Relaxed surfaces of Mo3Al2C (P4132)

Miller indices refer to the conventional cell with roughly a = 6.9 Å. A slab's termination, or an adsorbate's site, needn't be the most stable one. Unless it was free, the lattice is the bulk crystal's, which may come from another functional.

A (110) slab (24 Al, 12 C and 36 Mo atoms), relaxed in r2SCAN:
72
Lattice="6.8526 0 0 0 9.691 0 0 0 28.3756" pbc="T T F"
Al 3.834 2.315 7.449
Al 4.731 4.953 7.449
Mo 5.217 7.598 7.531
Mo 3.349 9.361 7.531
Al 5.855 0.601 7.795
Al 2.711 6.667 7.795
C 0.857 3.634 8.472
Mo 1.37 1.628 8.786
Mo 0.343 5.64 8.786
Mo 0.857 8.48 8.801
Mo 5.851 3.139 9.173
Mo 2.714 4.129 9.173
C 5.978 7.321 9.34
C 2.587 9.638 9.34
Mo 4.283 8.48 9.918
Mo 3.746 1.579 10.191
Mo 4.82 5.689 10.191
Al 6.315 0.689 10.44
Al 2.251 6.579 10.44
C 4.283 3.634 10.561
Al 1.223 2.402 11.256
Al 0.49 4.866 11.256
Mo 6.642 7.614 11.318
Mo 1.924 9.345 11.318
Mo 5.466 2.81 12.13
Mo 3.099 4.458 12.13
Al 4.705 0.015 12.329
Al 3.861 7.254 12.329
Al 2.965 1.755 12.978
Al 5.601 5.514 12.978
C 0.857 8.48 12.962
Mo 0.368 0.862 13.416
Mo 1.345 6.407 13.416
Mo 0.857 3.634 13.717
C 5.996 2.432 14.188
C 2.57 4.837 14.188
Mo 5.996 8.031 14.188
Mo 2.57 8.929 14.188
Mo 4.283 3.634 14.658
Mo 4.771 0.862 14.96
Mo 3.795 6.407 14.96
Al 2.175 1.755 15.398
Al 6.391 5.514 15.398
C 4.283 8.48 15.414
Al 0.435 0.015 16.047
Al 1.278 7.254 16.047
Mo 6.526 2.81 16.246
Mo 2.04 4.458 16.246
Al 3.917 2.402 17.12
Al 4.649 4.866 17.12
Mo 5.35 7.614 17.058
Mo 3.216 9.345 17.058
C 0.857 3.634 17.815
Al 5.677 0.689 17.936
Al 2.888 6.579 17.936
Mo 1.394 1.579 18.184
Mo 0.319 5.689 18.184
Mo 0.857 8.48 18.458
C 6.014 7.321 19.036
C 2.552 9.638 19.036
Mo 6.141 3.139 19.203
Mo 2.425 4.129 19.203
Mo 3.769 1.628 19.589
Mo 4.797 5.64 19.589
Mo 4.283 8.48 19.574
C 4.283 3.634 19.903
Al 6.137 0.601 20.581
Al 2.429 6.667 20.581
Mo 6.775 7.598 20.845
Mo 1.79 9.361 20.845
Al 1.305 2.315 20.927
Al 0.408 4.953 20.927

A (111) slab (24 Al, 12 C and 36 Mo atoms), relaxed in r2SCAN with the first 24 atoms held:
72
Lattice="9.691 0 0 4.8455 8.3927 0 0 0 25.9881" pbc="T T F"
Al 9.691 5.595 11.246
C 4.846 2.798 11.544
Mo 10.432 2.798 11.544
Mo 6.898 6.352 11.544
Mo 11.743 7.636 11.544
Al 0 0 11.842
Al 2.423 0.652 12.303
Al 7.915 1.772 12.303
Al 4.199 5.969 12.303
Mo 5.216 1.185 12.917
Mo 3.264 3.283 12.917
Mo 6.057 3.925 12.917
C 10.902 3.497 13.522
Mo 8.85 4.139 13.522
C 7.268 5.595 13.522
Mo 11.373 5.595 13.522
Mo 8.85 7.052 13.522
C 10.902 7.693 13.522
Mo 10.062 1.613 14.127
Mo 6.057 7.265 14.127
Mo 12.955 7.907 14.127
Al 3.07 1.025 14.742
Al 7.268 2.146 14.742
Al 4.199 5.222 14.742
Al 0 0 7.313
Mo 6.865 0.706 7.769
Mo 2.024 2.094 7.769
Al 4.846 2.798 7.783
Mo 5.647 5.592 7.769
C 9.691 5.595 7.895
Al 4.091 0.353 8.189
Al 7.34 3.367 8.189
Al 3.105 4.673 8.189
Mo 10.216 4 8.988
Mo 8.047 5.938 8.988
Mo 10.81 6.847 8.988
Mo 8.861 1.46 9.529
Mo 13.687 6.944 9.529
Mo 6.525 8.381 9.529
C 7.316 0.019 9.594
C 1.204 2.047 9.594
C 6.016 6.326 9.594
Mo 6.059 1.675 10.174
Mo 3.267 2.308 10.174
Mo 5.211 4.41 10.174
Al 7.917 3.79 10.723
Al 12.141 4.961 10.723
Al 9.015 8.033 10.723
Al 4.846 2.798 15.121
Mo 5.606 0.014 15.488
Mo 2.055 3.531 15.488
Mo 6.876 4.848 15.488
C 0 0 15.603
Al 9.691 5.595 15.796
Al 9.039 3.18 16.233
Al 12.108 6.238 16.233
Al 7.926 7.367 16.233
Mo 8.037 0.388 16.979
Mo 1.163 1.238 16.979
Mo 5.337 6.766 16.979
Mo 3.943 1.42 17.296
Mo 6.49 2.705 17.296
Mo 4.104 4.268 17.296
C 5.96 0.732 17.592
C 2.499 2.866 17.592
C 6.078 4.795 17.592
Mo 10.902 4.343 17.933
Mo 8.001 5.173 17.933
Mo 10.17 7.27 17.933
Al 8.897 2.587 18.638
Al 12.693 6.412 18.638
Al 7.483 7.787 18.638

A (211) slab (32 Al, 16 C and 48 Mo atoms), relaxed in r2SCAN:
96
Lattice="9.691 0 0 0 11.869 0 0 0 25.6548" pbc="T T F"
Al 8.86 1.185 7.482
Mo 7.995 10.37 7.543
Mo 7.069 3.138 7.675
C 6.033 10.454 7.832
Mo 1.09 11.145 7.835
Al 9.689 3.738 7.943
Al 7.951 7.713 8.073
Mo 5.287 8.283 8.204
Al 2.508 8.727 8.344
Mo 4.129 10.941 8.411
C 2.522 0.426 8.476
Al 2.491 4.162 8.487
C 5.106 6.314 8.596
Mo 0.732 6.427 8.725
Mo 6.427 0.498 8.836
Al 7.922 5.286 8.97
Mo 3.888 1.77 9.233
C 5.917 2.472 9.182
Al 0.047 9.118 9.258
Mo 5.246 4.479 9.39
Mo 1.2 1.804 9.529
Al 9.016 11.621 9.676
Mo 6.867 9.776 9.795
Mo 8.064 2.498 9.896
Mo 3.303 6.472 9.884
Mo 2.001 10.963 10.302
Mo 6.068 7.132 10.389
Al 4.095 9.137 10.413
C 1.256 6.319 10.637
Mo 0.249 4.359 10.735
Al 4.816 11.541 10.893
Al 3.019 3.73 10.984
Mo 8.924 6.974 11.045
Mo 5.582 2.348 11.339
C 0.135 2.392 11.365
Al 7.256 4.768 11.411
Mo 1.656 8.356 11.355
C 7.368 8.381 11.411
Al 7.258 0.165 11.453
Al 3.036 1.279 11.792
Al 4.819 5.23 12.022
Mo 8.866 9.744 11.975
Mo 0.429 0.474 12.15
C 1.225 10.279 12.216
Al 4.156 7.641 12.439
Mo 2.017 5.849 12.531
Mo 6.028 9.677 12.513
Mo 8.12 2.521 12.789
Mo 3.274 10.337 12.866
Mo 1.182 3.182 13.141
Mo 6.862 7.009 13.124
Al 9.001 5.217 13.216
C 6.07 2.579 13.439
Mo 5.275 0.515 13.504
Al 9.665 7.628 13.633
Mo 4.02 3.115 13.679
Al 7.882 11.579 13.863
Al 2.413 0.824 14.202
C 2.522 4.477 14.244
Al 2.41 8.09 14.244
Mo 6.502 4.502 14.3
Mo 0.737 10.51 14.316
C 4.981 10.467 14.29
Mo 4.079 5.884 14.61
Al 7.864 9.128 14.671
Al 9.662 1.317 14.761
Mo 5.095 8.499 14.92
C 6.102 6.539 15.018
Al 8.94 3.721 15.242
Mo 1.223 5.726 15.266
Mo 6.846 1.895 15.352
Mo 8.148 6.386 15.77
Mo 3.219 10.36 15.759
Mo 2.022 3.082 15.86
Al 4.171 1.237 15.979
Mo 6.046 11.054 16.125
Mo 0.4 8.379 16.265
Al 4.892 3.741 16.397
Mo 8.733 11.088 16.421
C 1.071 10.386 16.473
Al 3.076 7.572 16.684
Mo 1.581 0.491 16.819
Mo 5.578 6.432 16.929
C 0.26 6.544 17.059
C 7.368 0.563 17.179
Mo 8.975 1.917 17.244
Al 7.337 8.696 17.168
Al 7.354 4.131 17.311
Mo 0.441 4.575 17.451
Al 3.105 5.146 17.582
Al 4.844 9.12 17.711
Mo 5.936 1.713 17.82
C 1.188 2.404 17.823
Mo 2.223 9.72 17.98
Mo 3.15 2.488 18.111
Al 4.015 11.673 18.173

A (221) slab (40 Al, 20 C and 60 Mo atoms), relaxed in r2SCAN with the first 38 atoms held:
120
Lattice="9.691 0 0 4.8455 14.5365 0 0 0 25.8679" pbc="T T F"
Mo 6.057 11.059 10.844
Al 7.915 13.298 10.849
Mo 2.052 1.402 10.891
Al 2.423 4.199 10.888
Mo 8.85 7.886 11.113
Mo 5.216 4.879 11.334
C 10.902 7.268 11.287
Al 9.044 1.239 11.725
C 4.846 12.518 11.858
Mo 10.432 12.518 11.858
Al 4.199 9.26 11.991
C 6.057 3.23 12.429
Mo 10.062 5.62 12.382
Mo 4.005 2.613 12.604
Al 7.268 6.3 12.829
Mo 6.898 9.097 12.826
Al 9.691 9.907 12.906
Al 7.915 11.737 12.867
Mo 6.057 13.976 12.873
C 2.423 1.211 13
Mo 6.527 1.211 13
Mo 8.109 3.601 12.953
Mo 12.955 13.358 13.048
Mo 1.211 2.983 13.128
Al 3.07 5.222 13.134
Al 4.846 7.053 13.095
Mo 11.743 7.862 13.175
Al 12.114 10.659 13.172
Mo 8.85 14.346 13.397
Mo 5.216 11.34 13.619
C 10.902 13.729 13.572
Al 9.044 7.7 14.01
Mo 5.586 4.442 14.143
C 9.691 4.442 14.143
Al 9.044 1.184 14.276
C 6.057 9.691 14.714
Mo 10.062 12.08 14.667
Mo 4.005 9.074 14.888
Al 9.112 10.812 7.494
Mo 5.555 13.919 7.544
C 9.675 14.397 7.602
C 10.904 4.822 7.777
Mo 5.082 7.314 8.131
Al 12.118 7.877 8.119
Al 12.68 13.429 8.093
Al 7.788 6.74 8.25
Al 4.754 11.481 8.241
C 7.329 2.858 8.275
Mo 8.916 4.225 8.267
Mo 6.05 1.152 8.406
Mo 11.622 10.726 8.388
Mo 3.121 5.216 8.491
Mo 3.172 0.286 8.594
Al 9.679 8.59 8.552
Al 7.243 12.156 8.589
Mo 1.548 2.987 8.664
Mo 6.109 4.569 8.675
Mo 6.994 9.312 8.664
C 1.167 0.928 8.753
Mo 8.843 1.499 8.912
Mo 10.112 12.957 9.048
Al 4.124 2.795 9.347
Al 4.148 9.346 9.424
Mo 10.414 6.027 9.501
C 4.826 6.002 9.612
Mo 5.247 13.7 9.997
C 10.921 11.29 10.183
Mo 8.867 10.662 10.379
Mo 6.902 2.74 10.519
Al 7.923 5.376 10.543
Al 12.113 14.357 10.492
Mo 6.049 7.489 10.624
Al 9.656 3.489 10.718
Mo 3.243 6.906 10.733
C 7.245 9.267 10.683
Mo 12.994 11.646 10.718
Al 4.832 0.665 10.786
Mo 11.367 9.301 10.804
Mo 2.054 1.053 15.117
Al 3.079 3.698 15.147
Mo 10.916 5.885 15.127
Al 7.361 12.851 15.129
Al 4.82 1.737 15.231
Mo 6.506 7.626 15.185
Mo 8.144 5.337 15.25
C 12.069 7.709 15.33
Mo 8.066 10.077 15.257
Al 4.834 13.475 15.273
Mo 10.881 9.487 15.384
Al 12.765 11.605 15.443
Al 7.268 2.632 15.463
Mo 11.715 14.261 15.491
Mo 3.989 6.315 15.581
C 6.05 5.629 15.876
Mo 10.108 3.276 16.078
C 9.648 10.978 16.395
Mo 5.549 10.932 16.499
Al 8.991 7.632 16.567
Mo 5.218 3.958 16.9
Al 8.967 14.228 16.939
Mo 8.851 0.986 17.013
C 1.139 1.583 17.196
Mo 3.067 2.15 17.26
Mo 11.834 7.623 17.345
Mo 10.934 12.407 17.321
Al 2.395 4.779 17.386
Mo 6.361 14.053 17.379
Al 4.821 8.336 17.471
Mo 7.937 11.768 17.506
Mo 6.168 1.331 17.567
Mo 6.847 6.221 17.621
Al 9.594 5.471 17.693
Al 12.638 10.221 17.727
Mo 13.737 12.774 17.698
C 12.148 14.155 17.712
Al 7.813 3.557 17.835
Al 7.263 9.086 17.86
Mo 9.931 9.652 17.859
C 6.03 12.17 18.191
Al 4.267 6.05 18.447

A (321) slab (48 Al, 24 C and 72 Mo atoms), relaxed in r2SCAN with the first 55 atoms held:
144
Lattice="11.869 0 0 3.9563 14.8033 0 0 0 25.5686" pbc="T T F"
Mo 9.78 8.4 10.813
Mo 10.385 4.208 10.877
Mo 12.364 7.159 10.851
Mo 5.824 5.427 10.953
Mo 14.342 11.697 10.953
C 2.473 1.322 11.093
Al 15.561 14.239 11.062
Mo 12.364 2.158 11.195
Mo 3.078 6.161 11.589
Mo 4.451 0.728 11.691
Mo 3.078 3.297 11.691
Al 5.21 12.301 11.733
Al 13.122 14.097 11.795
Mo 2.473 8.944 11.906
C 10.385 2.379 12.009
Al 5.21 7.966 12.04
Mo 9.78 11.022 11.971
Al 7.649 12.866 12.222
Al 7.649 7.26 12.284
Mo 7.034 10.104 12.289
C 6.429 1.057 12.466
C 4.451 4.758 12.466
Al 8.109 4.758 12.466
Al 12.661 4.758 12.466
Mo 5.824 3.113 12.644
Mo 8.407 1.872 12.682
Mo 10.385 13.724 12.709
Mo 1.868 0.14 12.784
Mo 10.385 6.41 12.784
Al 11.605 8.952 12.893
C 14.342 10.838 12.924
Mo 12.364 11.675 13.027
Mo 10.99 0.874 13.42
Mo 4.451 10.244 13.522
Mo 14.947 12.813 13.522
Al 13.122 7.014 13.564
Al 9.166 8.811 13.627
Mo 10.385 3.657 13.738
Mo 5.824 5.735 13.802
C 10.385 11.895 13.84
Al 1.253 2.679 13.871
Al 3.692 1.974 14.116
Mo 3.078 4.817 14.12
Al 3.692 7.579 14.053
C 6.429 10.574 14.298
C 4.451 14.275 14.298
Al 8.109 14.275 14.298
Al 12.661 14.275 14.298
Mo 6.429 8.437 14.54
Mo 8.407 11.389 14.513
Mo 5.824 12.629 14.476
Mo 6.429 1.123 14.616
Mo 13.737 9.656 14.616
Al 7.649 3.665 14.725
C 10.385 5.551 14.756
C 10.443 11.949 7.447
Al 7.722 10.034 7.46
Mo 9.829 1.455 7.557
Mo 8.229 12.636 7.881
Al 9.251 8.014 8.117
Al 5.215 9.757 8.131
Mo 7.172 2.059 8.22
Al 9.143 3.99 8.224
Al 11.856 8.685 8.24
Mo 10.882 13.712 8.226
Mo 12.321 11.375 8.269
C 6.254 12.787 8.352
C 8.35 0.441 8.471
Al 4.757 0.519 8.55
Al 11.645 3.107 8.513
Mo 6.418 4.7 8.47
Al 0.203 0.465 8.649
Mo 1.836 6.693 8.611
Mo 11.062 6.084 8.742
C 14.325 11.761 8.657
Al 3.722 4.772 9.068
Mo 2.619 9.673 9.053
Mo 9.877 10.775 9.081
Mo 4.43 12.335 9.071
Mo 13.615 13.714 9.084
Mo 2.502 2.148 9.246
C 6.457 6.589 9.155
Mo 4.514 7.45 9.47
Al 5.166 2.772 9.883
Al 1.278 4.529 9.946
Mo 8.395 6.031 9.923
Mo 6.996 8.471 9.896
Mo 7.145 11.446 9.865
Mo 6.434 14.251 9.948
Mo 9.779 1.559 10.029
C 2.461 7.785 10.16
Al 9.153 13.348 10.249
Mo 7.098 0.587 10.441
Al 7.681 3.368 10.403
Al 11.573 12.522 10.543
C 10.4 6.342 10.64
C 8.448 9.995 10.583
Al 12.066 9.985 10.591
Al 4.792 10.058 10.628
Mo 8.421 6.38 14.879
Mo 11.004 10.384 15.185
Al 9.194 1.721 15.318
Mo 11.011 7.516 15.323
Mo 12.354 4.984 15.356
Al 5.181 3.491 15.49
Mo 1.813 0.454 15.573
C 6.442 6.57 15.634
Al 13.088 12.21 15.682
Mo 10.245 13.24 15.712
Al 11.617 2.376 15.866
Al 3.705 11.422 15.986
Mo 14.955 14.355 15.975
C 2.523 5.23 16.063
C 12.38 8.876 16.141
Al 8.775 8.992 16.135
Mo 4.515 6.136 16.338
Mo 13.791 7.255 16.256
Mo 6.319 10.583 16.369
Mo 2.426 3.096 16.524
Mo 9.792 4.383 16.515
Al 7.611 13.093 16.546
Mo 4.425 0.994 16.606
Al 4.096 8.843 16.595
C 6.39 0.312 16.748
Mo 7.084 4.996 16.98
Mo 12.307 14.567 17.006
Mo 7.038 2.284 17.123
Mo 6.656 7.922 17.122
Mo 13.509 10.133 17.234
Al 9.19 11.182 17.277
Al 5.14 12.996 17.421
C 2.598 1.159 17.476
Al 9.127 6.863 17.63
Mo 11.016 9.102 17.64
Mo 0.601 0.859 17.841
Mo 9.76 2.051 17.826
Al 11.668 6.277 17.835
Al 11.624 11.924 17.803
C 8.406 3.622 17.917
C 10.275 0.043 18.049
Al 4.766 3.805 17.994
Mo 2.291 5.168 18.008
Mo 14.293 12.86 17.985
Al 11.978 3.64 18.096

A (210) slab (32 Al, 16 C and 48 Mo atoms), relaxed in r2SCAN:
96
Lattice="6.8526 0 0 0 15.3229 0 0 0 26.6672" pbc="T T F"
Al 4.829 4.123 7.434
Al 0.968 7.821 7.451
Mo 1.457 0.553 7.634
C 2.718 14.241 7.635
C 0.954 2.565 7.8
Mo 4.21 12.999 7.779
Al 1.702 10.527 7.903
Mo 5.431 6.638 8.194
Al 2.847 5.652 8.306
Mo 6.001 1.907 8.616
Mo 2.794 2.835 8.629
Al 6.238 14.502 8.648
Mo 3.306 8.322 8.712
Mo 0.354 4.339 8.835
Mo 3.604 0.175 9.083
Al 5.959 9.126 9.08
Mo 6.439 11.847 9.065
Mo 1.978 13.099 9.301
Al 3.882 10.881 9.482
C 4.312 1.976 9.871
C 5.968 5.842 9.932
Mo 0.995 6.936 9.937
Al 1.129 0.456 10.147
Mo 4.851 3.964 10.298
Al 4.614 13.272 10.361
Mo 1.361 9.789 10.486
C 2.644 8.134 10.631
Al 2.25 4.658 10.72
Mo 4.147 6.678 10.743
C 0.837 11.816 10.724
Al 0.446 2.825 10.98
Mo 5.444 0.648 11.155
Mo 3.043 2.125 11.559
Mo 5.847 11.071 11.586
Mo 0.247 13.636 11.605
Al 2.895 14.681 11.571
Al 6.296 8.343 11.832
Mo 6.532 5.482 11.928
Mo 2.659 11.918 11.863
Mo 3.713 9.323 12.06
Mo 2.022 7.132 12.462
Al 5.547 2.945 12.82
Al 3.812 4.811 12.762
Mo 0.841 0.885 12.883
C 4.32 11.151 13.027
C 6.043 14.921 12.992
Mo 4.758 13.249 13.146
Al 1.226 9.72 13.21
Mo 1.332 3.606 13.521
Al 4.652 7.135 13.457
C 0.894 5.704 13.641
C 2.616 1.934 13.675
Mo 4.267 0.647 13.784
Al 2.121 13.91 13.848
Al 0.385 12.044 13.905
Mo 5.449 9.723 14.206
Mo 0.287 7.532 14.607
Mo 3.106 11.373 14.739
Mo 6.086 4.938 14.804
Al 2.87 8.512 14.835
Al 6.321 2.174 15.096
Mo 3.673 3.219 15.062
Mo 2.421 5.785 15.082
Mo 6.47 14.73 15.108
Mo 2.017 0.884 15.512
Al 3.872 14.03 15.687
C 4.264 5.039 15.944
Mo 0.721 10.177 15.924
Al 5.676 12.197 15.947
C 6.07 8.721 16.036
Mo 4.787 7.066 16.181
Al 1.188 3.583 16.306
Mo 1.425 12.891 16.369
Al 4.555 1.077 16.52
Mo 4.421 9.919 16.73
C 2.542 11.013 16.735
C 0.886 14.88 16.796
Al 0.455 5.974 17.185
Mo 5.404 3.756 17.366
Mo 0.178 1.357 17.585
Mo 3.013 5.008 17.602
Al 2.533 7.729 17.587
Mo 3.78 12.516 17.832
Al 2.812 2.353 18.019
Mo 6.732 8.533 17.955
Mo 6.22 14.02 18.038
Mo 2.575 14.948 18.051
Al 6.274 11.203 18.361
Mo 2.004 10.217 18.473
Al 5.128 6.328 18.765
Mo 0.784 3.857 18.888
C 4.38 14.29 18.868
Mo 4.883 0.979 19.033
C 6.145 2.614 19.032
Al 4.394 9.034 19.217
Al 1.402 12.733 19.233

A (310) slab (40 Al, 20 C and 60 Mo atoms), relaxed in r2SCAN:
120
Lattice="6.8526 0 0 0 21.6698 0 0 0 25.4886" pbc="T T F"
Al 4.753 18.844 7.434
C 5.9 4.717 7.764
Al 6.221 13.598 7.868
Al 5.766 8.196 7.973
Mo 6.264 10.844 7.984
Mo 5.029 2.961 8.119
Mo 5.79 16.444 8.127
Mo 0.606 5.956 8.196
Al 3.735 9.961 8.292
C 0.831 16.951 8.334
Al 0.593 1.526 8.37
Al 2.308 3.695 8.445
Mo 2.008 12.395 8.493
Al 2.753 20.177 8.501
Mo 3.666 14.601 8.583
Mo 2.751 17.214 8.625
Mo 5.302 21.309 8.58
Mo 4.4 5.814 8.805
C 2.704 6.979 8.765
Mo 0.233 18.929 8.863
Mo 1.45 8.606 8.988
Al 1.145 14.945 9.146
C 0.962 10.761 9.24
Mo 3.247 1.188 9.327
Al 4.566 12.188 9.42
C 4.405 16.278 9.569
Mo 6.557 4.168 9.801
Mo 4.885 18.328 10.155
C 5.995 20.198 10.175
Mo 0.959 21.294 10.214
Al 6.337 7.128 10.262
Mo 6.106 9.906 10.329
Al 5.704 1.643 10.366
Mo 3.71 8.102 10.437
Al 3.902 3.565 10.489
Mo 2.036 5.797 10.511
Mo 5.504 14.691 10.529
Mo 0.275 12.502 10.568
Al 0.543 16.976 10.636
Mo 2.38 10.674 10.775
Al 2.847 13.535 10.814
Al 2.235 18.904 10.8
Mo 1.406 2.412 11.068
Mo 4.155 20.858 11.052
C 2.514 0.566 11.234
Mo 3.148 16.251 11.262
C 4.268 9.847 11.468
Al 4.714 5.694 11.58
C 0.877 4.399 11.657
Al 1.235 8.343 11.686
Mo 6.551 19.515 12.133
Mo 4.822 11.74 12.21
C 6.057 13.492 12.216
Mo 0.872 14.841 12.342
Mo 3.805 1.59 12.524
Al 5.62 16.834 12.49
Al 6.417 0.59 12.555
Mo 6.046 3.375 12.578
Mo 5.466 8.371 12.623
Al 0.452 10.572 12.733
Al 3.878 18.682 12.756
Mo 2.62 4.21 12.91
Al 2.99 6.995 12.933
Mo 2.04 20.883 12.865
Mo 0.379 5.995 12.965
Al 2.194 12.42 12.998
Mo 4.299 14.413 13.147
C 2.631 15.762 13.273
Mo 1.396 17.514 13.279
Mo 3.125 9.739 13.356
C 4.303 3.185 13.832
Al 4.661 20.911 13.803
Al 1.288 1.89 13.909
C 0.842 19.408 14.021
Mo 6.574 13.003 14.227
C 5.94 7.018 14.255
Mo 4.832 5.172 14.42
Mo 0.729 8.396 14.436
Al 5.662 10.35 14.688
Al 6.273 15.719 14.674
Mo 5.806 18.58 14.714
Al 3.969 12.279 14.852
Mo 3.701 16.752 14.921
Mo 5.462 1.788 14.977
Al 0.476 4.019 14.999
Mo 2.078 14.563 14.959
Al 2.278 5.942 15.122
Mo 0.283 21.152 15.052
Al 2.911 0.456 15.227
Mo 2.679 19.348 15.16
Mo 4.385 7.96 15.275
C 2.569 9.056 15.313
Mo 1.459 10.926 15.334
Mo 3.131 3.417 15.687
C 0.978 12.976 15.92
Al 1.14 17.066 16.068
Mo 6.674 6.397 16.161
C 4.389 18.493 16.249
Al 4.572 14.309 16.343
Mo 4.876 20.648 16.5
Mo 3.659 10.325 16.626
C 6.13 0.605 16.724
Mo 0.973 1.77 16.684
Mo 1.875 7.945 16.909
Mo 6.177 12.04 16.863
Mo 0.24 14.654 16.906
Al 5.735 3.889 17.043
Al 6.18 9.078 16.987
Mo 5.435 16.86 16.996
Al 4.019 6.058 17.119
C 4.258 12.303 17.155
Al 0.309 19.293 17.197
Mo 4.032 1.629 17.293
Mo 1.603 4.623 17.37
Mo 2.363 12.81 17.361
Mo 2.838 18.41 17.505
Al 2.34 21.058 17.516
Al 2.795 15.657 17.621
C 2.473 2.867 17.724
Al 1.326 10.41 18.055
